Relaxed structures: R3c BiFeO3(11-20) on Pm-3m BaSnO3(110)

1 cell of BiFeO3(11-20) on 2 of BaSnO3(110), with [1-10-1] along [1-10]; the film is strained by +4.9% and +4.1% in the plane and −2.5% along its normal. The learned potential PET-MAD placed the film on the substrate, for up to three pairs of terminations. DFT then relaxed up to 6 Å on each side of the interface, with the rest of the substrate held and the rest of the film rigid, and the same atoms of each slab alone.

The interface (14 Ba, 14 Bi, 14 Fe, 84 O and 14 Sn atoms), relaxed in r2SCAN+rVV10:
140
Lattice="0 5.8312 0 -8.2465 0 0 0 0 53.76" pbc="T T F"
O -6.184 4.471 7.405
O -2.061 4.471 7.405
Ba -8.245 5.684 8.413
Ba -4.122 5.684 8.413
O -8.245 2.621 8.557
O -4.122 2.621 8.557
Sn -6.183 2.974 8.654
Sn -2.06 2.974 8.654
O -6.185 1.304 9.852
O -2.061 1.304 9.852
O -6.188 4.23 10.225
O -2.065 4.23 10.225
O -4.124 0.017 11.484
O -0.001 0.017 11.484
Ba -4.126 2.889 11.535
Ba -0.003 2.889 11.535
Sn -6.185 5.826 11.488
Sn -2.062 5.826 11.488
O -6.185 1.458 12.957
O -2.062 1.458 12.957
O -6.185 4.373 12.957
O -2.062 4.373 12.957
Ba -4.123 0 14.415
Ba 0 0 14.415
Sn -6.185 2.916 14.415
O -4.123 2.916 14.415
Sn -2.062 2.916 14.415
O 0 2.916 14.415
O -6.185 1.458 15.872
O -2.062 1.458 15.872
O -6.185 4.373 15.872
O -2.062 4.373 15.872
Sn -6.185 0 17.33
O -4.123 0 17.33
Sn -2.062 0 17.33
O 0 0 17.33
Ba -4.123 2.916 17.33
Ba 0 2.916 17.33
O -6.185 1.458 18.788
O -2.062 1.458 18.788
O -6.185 4.373 18.788
O -2.062 4.373 18.788
Ba -4.123 0 20.246
Ba 0 0 20.246
Sn -6.185 2.916 20.246
O -4.123 2.916 20.246
Sn -2.062 2.916 20.246
O 0 2.916 20.246
O -6.185 1.458 21.704
O -2.062 1.458 21.704
O -6.185 4.373 21.704
O -2.062 4.373 21.704
O -8.242 0.013 23.124
Ba -8.244 2.919 23.148
Sn -6.187 0.015 23.156
O -4.119 0.004 23.185
Sn -2.051 0.009 23.158
Ba -4.117 2.921 23.151
O -6.219 1.493 24.595
O -1.992 4.345 24.554
O -6.219 4.415 24.633
O -2.019 1.435 24.665
O -4.108 2.937 25.968
Ba -4.119 0.005 26.062
Ba -0.001 0.004 26.057
Sn -6.173 2.948 26.063
Sn -2.069 2.976 26.072
O -8.227 2.904 26.182
O -2.1 4.58 27.375
O -5.938 1.474 27.478
O -2.005 1.663 27.645
O -6.055 4.368 27.575
O -8.191 0.321 28.775
Fe -6.276 5.784 28.841
Fe -2.109 5.766 28.845
Bi -4.506 2.525 28.93
Bi -0.308 2.479 28.932
O -4.076 0.338 29.128
O -6.246 1.946 30.061
O -1.676 4.452 30.167
O -1.712 1.585 30.349
O -6.202 4.837 30.497
O -4.059 3.329 31.269
Fe -6.261 3.058 31.646
Fe -2.157 3.052 31.576
Bi -4.427 5.544 31.597
Bi -0.334 5.56 31.574
O -8.164 3.351 31.927
O -2.114 4.891 32.719
O -5.761 1.587 32.838
O -5.747 4.505 33.085
O -2.062 1.96 33.163
O -8.153 0.448 33.965
Fe -6.276 0.144 34.279
Fe -2.152 0.145 34.321
Bi -4.432 2.667 34.311
Bi -0.308 2.668 34.292
O -4.028 0.449 34.64
O -6.188 1.959 35.437
O -1.664 4.544 35.545
O -1.665 1.63 35.765
O -6.185 4.875 35.874
O -4.03 3.364 36.675
Fe -6.275 3.06 37.032
Fe -2.152 3.06 36.989
Bi -4.432 5.584 37.003
Bi -0.309 5.583 37.022
O -8.152 3.365 37.351
O -2.065 4.875 38.147
O -5.787 1.628 38.256
O -5.788 4.545 38.476
O -2.062 1.96 38.584
O -8.153 0.448 39.386
Fe -6.276 0.144 39.7
Fe -2.152 0.145 39.743
Bi -4.432 2.667 39.733
Bi -0.308 2.668 39.714
O -4.028 0.449 40.062
O -6.188 1.959 40.858
O -1.664 4.544 40.967
O -1.657 1.586 41.175
O -6.141 4.85 41.282
O -3.899 3.401 42.023
Bi -4.258 5.512 42.297
Fe -6.348 3.14 42.397
Fe -2.035 3.055 42.426
Bi -0.27 5.611 42.384
O -8.209 3.394 42.679
O -5.599 1.825 43.545
O -2.066 4.99 43.583
O -5.736 4.5 43.923
O -2.163 2.086 44.037
O -7.937 0.488 44.496
Fe -6.101 0.341 44.779
Fe -2.404 0.383 44.937
Bi -4.604 2.722 45.218
O -4.211 0.501 45.298
Bi -0.259 2.306 45.484
O -6.332 1.786 46.103
O -1.518 0.941 46.424

The strained slab of R3c BiFeO3(11-20) alone (14 Bi, 14 Fe and 42 O atoms), relaxed in r2SCAN+rVV10:
70
Lattice="0 5.8312 0 -8.2465 0 0 0 0 32" pbc="T T F"
O -5.562 1.037 6.552
O -2.233 1.906 6.888
Bi -4.319 2.379 7.538
O -0.076 0.513 7.631
Bi -0.469 2.786 7.806
Fe -6.501 0.437 8.02
Fe -1.942 0.355 8.176
O -3.805 0.571 8.556
O -6.381 2.106 8.968
O -1.592 4.492 9.032
O -6.194 5.007 9.445
O -1.448 1.803 9.453
O -4.053 3.434 10.331
Fe -6.17 3.124 10.545
Fe -2.163 3.215 10.6
Bi -4.412 5.65 10.63
Bi -0.122 5.6 10.725
O -8.084 3.467 10.989
O -2.033 4.964 11.688
O -5.759 1.668 11.798
O -2.046 2.048 12.143
O -5.839 4.592 12.091
O -8.137 0.537 12.945
Fe -6.26 0.233 13.259
Fe -2.137 0.233 13.302
Bi -4.417 2.756 13.292
Bi -0.293 2.757 13.273
O -4.013 0.538 13.621
O -6.172 2.048 14.417
O -1.649 4.633 14.526
O -1.649 1.718 14.746
O -6.169 4.964 14.854
O -4.014 3.452 15.656
Fe -6.26 3.149 16.013
Fe -2.137 3.149 15.97
Bi -4.416 5.672 15.983
Bi -0.293 5.671 16.003
O -8.136 3.454 16.332
O -2.049 4.963 17.128
O -5.772 1.717 17.236
O -5.772 4.634 17.457
O -2.046 2.048 17.565
O -8.137 0.537 18.367
Fe -6.26 0.233 18.681
Fe -2.137 0.233 18.724
Bi -4.417 2.756 18.713
Bi -0.293 2.757 18.694
O -4.013 0.538 19.043
O -6.172 2.048 19.839
O -1.649 4.633 19.947
O -1.642 1.675 20.156
O -6.125 4.938 20.263
O -3.884 3.49 21.003
Bi -4.242 5.6 21.277
Fe -2.02 3.143 21.407
Fe -6.333 3.228 21.377
Bi -0.255 5.7 21.365
O -8.193 3.482 21.66
O -5.584 1.914 22.526
O -2.05 5.078 22.564
O -5.721 4.589 22.904
O -2.148 2.175 23.018
O -7.922 0.576 23.477
Fe -6.085 0.429 23.76
Fe -2.388 0.472 23.917
Bi -4.589 2.81 24.198
O -4.196 0.589 24.279
Bi -0.243 2.395 24.465
O -6.316 1.875 25.083
O -1.503 1.03 25.405

The interface (14 Ba, 14 Bi, 14 Fe, 84 O and 14 Sn atoms), relaxed in r2SCAN+rVV10:
140
Lattice="0 5.8312 0 -8.2465 0 0 0 0 51.84" pbc="T T F"
O -6.184 4.471 6.549
O -2.061 4.471 6.549
Ba -8.245 5.684 7.557
Ba -4.122 5.684 7.557
O -8.245 2.621 7.701
O -4.122 2.621 7.701
Sn -6.183 2.974 7.798
Sn -2.06 2.974 7.798
O -6.185 1.304 8.996
O -2.061 1.304 8.996
O -6.188 4.23 9.369
O -2.065 4.23 9.369
O -4.124 0.017 10.628
O -0.001 0.017 10.628
Sn -6.185 5.826 10.632
Sn -2.062 5.826 10.632
Ba -4.126 2.889 10.679
Ba -0.003 2.889 10.679
O -6.185 1.458 12.101
O -2.062 1.458 12.101
O -6.185 4.373 12.101
O -2.062 4.373 12.101
Ba -4.123 0 13.559
Ba 0 0 13.559
Sn -6.185 2.916 13.559
O -4.123 2.916 13.559
Sn -2.062 2.916 13.559
O 0 2.916 13.559
O -6.185 1.458 15.017
O -2.062 1.458 15.017
O -6.185 4.373 15.017
O -2.062 4.373 15.017
Sn -6.185 0 16.474
O -4.123 0 16.474
Sn -2.062 0 16.474
O 0 0 16.474
Ba -4.123 2.916 16.474
Ba 0 2.916 16.474
O -6.185 1.458 17.932
O -2.062 1.458 17.932
O -6.185 4.373 17.932
O -2.062 4.373 17.932
Ba -4.123 0 19.39
Ba 0 0 19.39
Sn -6.185 2.916 19.39
O -4.123 2.916 19.39
Sn -2.062 2.916 19.39
O 0 2.916 19.39
O -6.185 1.458 20.848
O -2.062 1.458 20.848
O -6.185 4.373 20.848
O -2.062 4.373 20.848
Ba -8.24 2.91 22.295
Ba -4.12 2.912 22.292
O -8.242 5.827 22.328
Sn -6.174 5.822 22.301
O -4.118 5.817 22.269
Sn -2.063 5.816 22.299
O -6.115 1.486 23.698
O -2.094 4.338 23.739
O -2.095 1.416 23.777
O -6.143 4.396 23.81
O -8.229 2.893 25.114
Sn -6.191 2.854 25.215
Sn -2.049 2.882 25.207
Ba -8.242 5.826 25.205
Ba -4.123 5.827 25.2
O -4.102 2.927 25.325
O -6.221 1.25 26.518
O -1.814 4.356 26.622
O -1.933 1.462 26.718
O -6.126 4.167 26.79
O -4.066 5.51 27.918
Fe -2.151 0.047 27.984
Fe -6.229 0.065 27.989
Bi -0.381 3.307 28.072
Bi -4.43 3.351 28.076
O -8.196 5.493 28.272
O -2.121 3.886 29.204
O -5.794 1.381 29.31
O -5.832 4.247 29.493
O -2.077 0.995 29.64
O -8.179 2.504 30.413
Bi -4.453 0.273 30.718
Bi -0.301 0.288 30.739
Fe -6.277 2.78 30.719
Fe -2.134 2.775 30.788
O -4.036 2.482 31.07
O -6.233 0.943 31.863
O -1.633 4.247 31.98
O -1.62 1.328 32.228
O -6.181 3.874 32.306
O -4.026 5.385 33.108
Bi -4.428 3.165 33.435
Fe -2.149 5.689 33.422
Bi -0.305 3.166 33.454
Fe -6.272 5.689 33.464
O -8.148 5.384 33.783
O -2.061 3.874 34.58
O -5.784 1.289 34.688
O -5.784 4.204 34.908
O -2.058 0.958 35.017
O -8.149 2.469 35.818
Bi -0.305 0.249 36.146
Fe -6.272 2.773 36.133
Bi -4.428 0.251 36.165
Fe -2.148 2.773 36.175
O -4.025 2.468 36.494
O -6.184 0.958 37.29
O -1.66 4.205 37.399
O -1.661 1.288 37.619
O -6.181 3.874 37.727
O -4.026 5.385 38.529
Fe -2.149 5.689 38.843
Bi -4.428 3.165 38.856
Bi -0.305 3.166 38.876
Fe -6.272 5.689 38.886
O -8.148 5.384 39.205
O -2.061 3.874 40.001
O -5.784 1.289 40.11
O -5.78 4.188 40.275
O -2.113 0.896 40.424
O -8.206 2.541 41.139
Bi -0.299 0.298 41.487
Bi -4.353 0.388 41.537
Fe -6.36 2.759 41.461
Fe -2.036 2.934 41.719
O -3.937 2.535 41.954
O -6.2 1.057 42.681
O -1.647 4.464 42.807
O -1.514 1.511 43.021
O -6.342 3.874 42.971
Fe -2.126 0.074 44.024
O -3.973 0.09 44.076
Bi -4.629 3.525 44.243
Fe -5.775 0.638 44.474
Bi -7.997 3.772 44.763
O -6.23 4.931 45.309
O -0.916 5.472 45.301
O -5.87 2.194 45.359

The strained slab of R3c BiFeO3(11-20) alone (14 Bi, 14 Fe and 42 O atoms), relaxed in r2SCAN+rVV10:
70
Lattice="0 5.8312 0 -8.2465 0 0 0 0 32" pbc="T T F"
O -2.1 4.765 6.735
O -1.912 2.091 6.808
O -4.844 5.478 7.015
Bi -3.853 3.67 7.439
Fe -1.711 0.517 7.704
Bi -0.614 3.478 7.75
O -8.12 0.067 8.013
Fe -6.231 5.816 8.157
O -2.288 3.818 9.081
O -5.667 1.45 9.171
O -5.859 4.37 9.327
O -2.11 0.972 9.502
O -8.161 2.494 10.216
Fe -6.226 2.87 10.433
Bi -0.239 0.342 10.635
Bi -4.417 0.286 10.668
Fe -2.144 2.727 10.669
O -4.024 2.445 11.04
O -6.261 0.849 11.72
O -1.619 4.176 11.846
O -1.595 1.27 12.092
O -6.165 3.788 12.167
O -4.01 5.299 12.968
Bi -4.412 3.079 13.296
Bi -0.289 3.08 13.315
Fe -6.256 5.603 13.325
Fe -2.133 5.603 13.283
O -8.132 5.298 13.644
O -2.045 3.788 14.44
O -5.768 1.203 14.549
O -5.769 4.118 14.769
O -2.042 0.872 14.877
O -8.133 2.384 15.679
Bi -4.413 0.165 16.026
Bi -0.289 0.164 16.007
Fe -6.256 2.687 15.993
Fe -2.133 2.687 16.036
O -4.009 2.382 16.355
O -6.168 0.872 17.151
O -1.645 4.119 17.26
O -1.645 1.202 17.48
O -6.165 3.788 17.588
O -4.01 5.299 18.39
Bi -4.412 3.079 18.717
Bi -0.289 3.08 18.736
Fe -6.256 5.603 18.747
Fe -2.133 5.603 18.704
O -8.132 5.298 19.066
O -2.045 3.788 19.862
O -5.768 1.203 19.97
O -5.764 4.102 20.136
O -2.097 0.811 20.285
O -8.19 2.455 21
Bi -0.283 0.212 21.347
Fe -6.345 2.674 21.322
Bi -4.337 0.302 21.398
Fe -2.02 2.848 21.58
O -3.921 2.449 21.814
O -6.184 0.971 22.542
O -1.631 4.378 22.668
O -6.326 3.789 22.831
O -1.498 1.426 22.882
O -3.957 0.004 23.937
Fe -2.11 5.82 23.885
Bi -4.614 3.439 24.104
Fe -5.759 0.553 24.335
Bi -7.981 3.686 24.623
O -5.854 2.109 25.22
O -6.214 4.845 25.169
O -0.9 5.386 25.161

The interface (14 Ba, 14 Bi, 14 Fe, 84 O and 14 Sn atoms), relaxed in r2SCAN+rVV10:
140
Lattice="0 5.8312 0 -8.2465 0 0 0 0 53.76" pbc="T T F"
O -6.184 4.471 7.409
O -2.061 4.471 7.409
Ba -8.245 5.684 8.417
Ba -4.122 5.684 8.417
O -8.245 2.621 8.561
O -4.122 2.621 8.561
Sn -6.183 2.974 8.658
Sn -2.06 2.974 8.658
O -6.185 1.304 9.856
O -2.061 1.304 9.856
O -6.188 4.23 10.229
O -2.065 4.23 10.229
O -4.124 0.017 11.488
O -0.001 0.017 11.488
Ba -4.126 2.889 11.539
Ba -0.003 2.889 11.539
Sn -6.185 5.826 11.492
Sn -2.062 5.826 11.492
O -6.185 1.458 12.961
O -2.062 1.458 12.961
O -6.185 4.373 12.961
O -2.062 4.373 12.961
Ba -4.123 0 14.419
Ba 0 0 14.419
Sn -6.185 2.916 14.419
O -4.123 2.916 14.419
Sn -2.062 2.916 14.419
O 0 2.916 14.419
O -6.185 1.458 15.877
O -2.062 1.458 15.877
O -6.185 4.373 15.877
O -2.062 4.373 15.877
Sn -6.185 0 17.334
O -4.123 0 17.334
Sn -2.062 0 17.334
O 0 0 17.334
Ba -4.123 2.916 17.334
Ba 0 2.916 17.334
O -6.185 1.458 18.792
O -2.062 1.458 18.792
O -6.185 4.373 18.792
O -2.062 4.373 18.792
Ba -4.123 0 20.25
Ba 0 0 20.25
Sn -6.185 2.916 20.25
O -4.123 2.916 20.25
Sn -2.062 2.916 20.25
O 0 2.916 20.25
O -6.185 1.458 21.708
O -2.062 1.458 21.708
O -6.185 4.373 21.708
O -2.062 4.373 21.708
O -4.119 5.818 23.128
Ba -8.24 2.911 23.155
Ba -4.121 2.912 23.152
O -8.243 5.828 23.189
Sn -6.175 5.823 23.161
Sn -2.064 5.817 23.16
O -2.096 1.417 24.637
O -6.116 1.487 24.558
O -2.096 4.339 24.599
O -6.143 4.397 24.67
O -8.231 2.896 25.974
Sn -6.192 2.856 26.075
Sn -2.05 2.884 26.067
Ba -8.243 5.828 26.065
Ba -4.124 5.828 26.06
O -4.104 2.929 26.186
O -6.224 1.253 27.379
O -1.816 4.359 27.482
O -1.932 1.465 27.579
O -6.128 4.169 27.649
Fe -2.153 0.05 28.844
Fe -6.232 0.067 28.849
O -4.068 5.514 28.779
Bi -0.383 3.31 28.932
Bi -4.432 3.355 28.936
O -8.199 5.497 29.132
O -2.123 3.89 30.064
O -5.799 1.384 30.17
O -5.836 4.25 30.353
O -2.079 0.998 30.501
O -8.182 2.508 31.272
Bi -4.456 0.276 31.576
Bi -0.304 0.292 31.6
Fe -6.281 2.784 31.579
Fe -2.138 2.779 31.649
O -4.04 2.486 31.93
O -6.237 0.946 32.721
O -1.637 4.252 32.84
O -1.624 1.332 33.088
O -6.185 3.877 33.166
O -4.03 5.389 33.967
Bi -4.432 3.169 34.295
Bi -0.309 3.17 34.314
Fe -6.275 5.692 34.324
Fe -2.152 5.692 34.281
O -8.152 5.388 34.643
O -2.065 3.878 35.439
O -5.787 1.293 35.548
O -5.788 4.207 35.768
O -2.062 0.962 35.876
O -8.153 2.473 36.678
Bi -4.432 0.254 37.025
Bi -0.309 0.253 37.005
Fe -6.276 2.777 36.992
Fe -2.152 2.777 37.035
O -4.028 2.472 37.354
O -6.188 0.962 38.15
O -1.664 4.208 38.258
O -1.665 1.292 38.479
O -6.185 3.877 38.587
O -4.03 5.389 39.389
Bi -4.432 3.169 39.716
Bi -0.309 3.17 39.735
Fe -6.275 5.692 39.745
Fe -2.152 5.692 39.703
O -8.152 5.388 40.065
O -2.065 3.878 40.861
O -5.787 1.293 40.969
O -5.765 4.215 41.204
O -2.158 0.848 41.327
O -8.123 2.603 41.908
Bi -0.299 0.368 42.338
Fe -6.29 2.75 42.263
Bi -4.274 0.386 42.531
Fe -2.169 3.033 42.528
O -3.994 2.552 42.693
O -1.673 4.494 43.622
O -6.205 1.427 43.652
O -1.351 1.782 43.742
O -6.864 4.458 44.367
O -3.772 0.536 44.776
Fe -6.839 0.276 45.132
Bi -0.52 3.72 45.24
Fe -2.027 0.944 45.278
Bi -4.622 2.439 45.435
O -0.484 0.05 45.731
O -2.535 2.428 46.226
O -5.978 1.162 46.42

The strained slab of R3c BiFeO3(11-20) alone (14 Bi, 14 Fe and 42 O atoms), relaxed in r2SCAN+rVV10:
70
Lattice="0 5.8312 0 -8.2465 0 0 0 0 32" pbc="T T F"
O -6.371 5.134 6.667
O -6.459 2.462 6.771
O -3.885 0.324 7.173
Bi -4.82 3.916 7.25
Fe -5.697 0.853 7.335
O -0.665 0.94 7.297
Bi -0.126 2.915 7.635
Fe -2.232 0.259 8.006
O -2.25 4.399 8.848
O -5.562 1.493 9.095
O -5.515 4.401 9.21
O -2.184 1.432 9.473
O -7.951 2.596 9.784
Fe -6.026 2.95 10.335
Fe -2.333 3.166 10.279
Bi -4.445 0.3 10.495
Bi -0.232 0.5 10.496
O -4.064 2.633 10.938
O -6.329 0.829 11.562
O -1.57 4.226 11.672
O -1.442 1.26 12.036
O -6.172 3.792 12.055
O -4.017 5.303 12.856
Bi -4.419 3.083 13.184
Bi -0.296 3.085 13.203
Fe -6.262 5.607 13.213
Fe -2.139 5.607 13.171
O -8.139 5.302 13.532
O -2.052 3.792 14.329
O -5.774 1.208 14.437
O -5.775 4.122 14.657
O -2.049 0.877 14.766
O -8.14 2.388 15.567
Bi -4.419 0.169 15.914
Bi -0.295 0.168 15.895
Fe -6.263 2.692 15.881
Fe -2.139 2.692 15.924
O -4.015 2.387 16.243
O -6.175 0.877 17.039
O -1.651 4.123 17.148
O -1.652 1.206 17.368
O -6.172 3.792 17.476
O -4.017 5.303 18.278
Bi -4.419 3.083 18.605
Bi -0.296 3.085 18.625
Fe -6.262 5.607 18.635
Fe -2.139 5.607 18.592
O -8.139 5.302 18.954
O -2.052 3.792 19.75
O -5.774 1.208 19.858
O -5.752 4.13 20.094
O -2.145 0.763 20.217
O -8.11 2.518 20.797
Bi -0.286 0.283 21.227
Fe -6.277 2.665 21.152
Bi -4.261 0.301 21.42
Fe -2.156 2.948 21.417
O -3.981 2.467 21.582
O -6.192 1.342 22.541
O -1.66 4.409 22.511
O -1.338 1.697 22.631
O -6.851 4.373 23.256
O -3.759 0.451 23.666
Fe -6.826 0.191 24.021
Bi -0.507 3.635 24.129
Fe -2.014 0.859 24.167
Bi -4.608 2.353 24.325
O -0.471 5.796 24.62
O -2.522 2.343 25.115
O -5.965 1.077 25.309
